Relaxed point defects in BaHfTe3 (Pnma)

Each is one defect in a periodic cell, named by the atoms that it adds and removes. Nearby atoms may have rearranged, and its site needn't be the most stable one. Unless it was free, the lattice is the bulk crystal's, which may come from another functional.

La in place of one Ba atom (Ba11Hf12LaTe36, charge +1), relaxed in r2SCAN+rVV10:
60
Lattice="8.0682 0 -7.5734 0 -11.112 0 -8.0682 0 -15.1468" pbc="T T T"
Te -0.014 -2.786 -22.025
Te -1.458 -10.534 -20.272
Te -1.46 -6.125 -20.256
La 0.855 -8.334 -19.259
Hf -4.023 -5.561 -18.91
Hf -4.028 -0.007 -18.919
Ba -0.702 -2.773 -18.634
Te -4.053 -8.34 -18.306
Te 1.533 -5.168 -17.567
Te 1.543 -0.379 -17.559
Te -2.504 -5.098 -16.539
Te -2.492 -0.449 -16.548
Te -0.01 -8.318 -16.061
Ba 3.305 -2.776 -15.46
Ba -4.784 -2.766 -15.404
Hf -0.005 -11.093 -15.145
Hf -0.015 -5.579 -15.119
Ba -3.286 -8.334 -14.973
Te 0.001 -2.78 -14.562
Te -5.611 -10.56 -13.708
Te 2.458 -10.632 -13.748
Te -5.613 -6.12 -13.692
Te 2.459 -6.033 -13.736
Te -1.559 -10.596 -12.804
Te -1.559 -6.071 -12.781
Te 4.026 -2.774 -12.061
Te -4.058 -2.788 -12.03
Ba 0.749 -8.336 -11.536
Hf 4.031 -5.554 -11.358
Hf -4.034 -0.021 -11.364
Hf 4.025 -0.005 -11.368
Hf -4.047 -5.57 -11.336
Ba -0.714 -2.779 -11.161
Te -4.136 -8.351 -10.662
Te 4.071 -8.339 -10.71
Te 1.556 -5.093 -9.953
Te 1.557 -0.459 -9.941
Te -2.473 -5.123 -9.008
Te 5.58 -5.103 -8.962
Te 5.58 -0.45 -8.964
Te -2.466 -0.441 -9.014
Te 0.031 -8.328 -8.181
Ba 3.283 -2.777 -7.826
Hf 0.022 -5.553 -7.557
Hf 8.05 -5.575 -7.572
Hf 0.015 -0.013 -7.561
Hf 8.04 -0.007 -7.57
Ba -3.279 -8.332 -7.284
Ba 4.761 -8.337 -7.309
Te -0.036 -2.787 -6.915
Te 2.499 -10.686 -6.158
Te 2.502 -5.986 -6.15
Te -1.555 -10.681 -5.201
Te -1.55 -5.989 -5.177
Te 4.1 -2.777 -4.48
Ba 0.725 -8.334 -4.074
Ba -0.728 -2.773 -3.521
Te 1.572 -5.085 -2.358
Te 1.576 -0.451 -2.347
Te -0.001 -8.33 -0.696
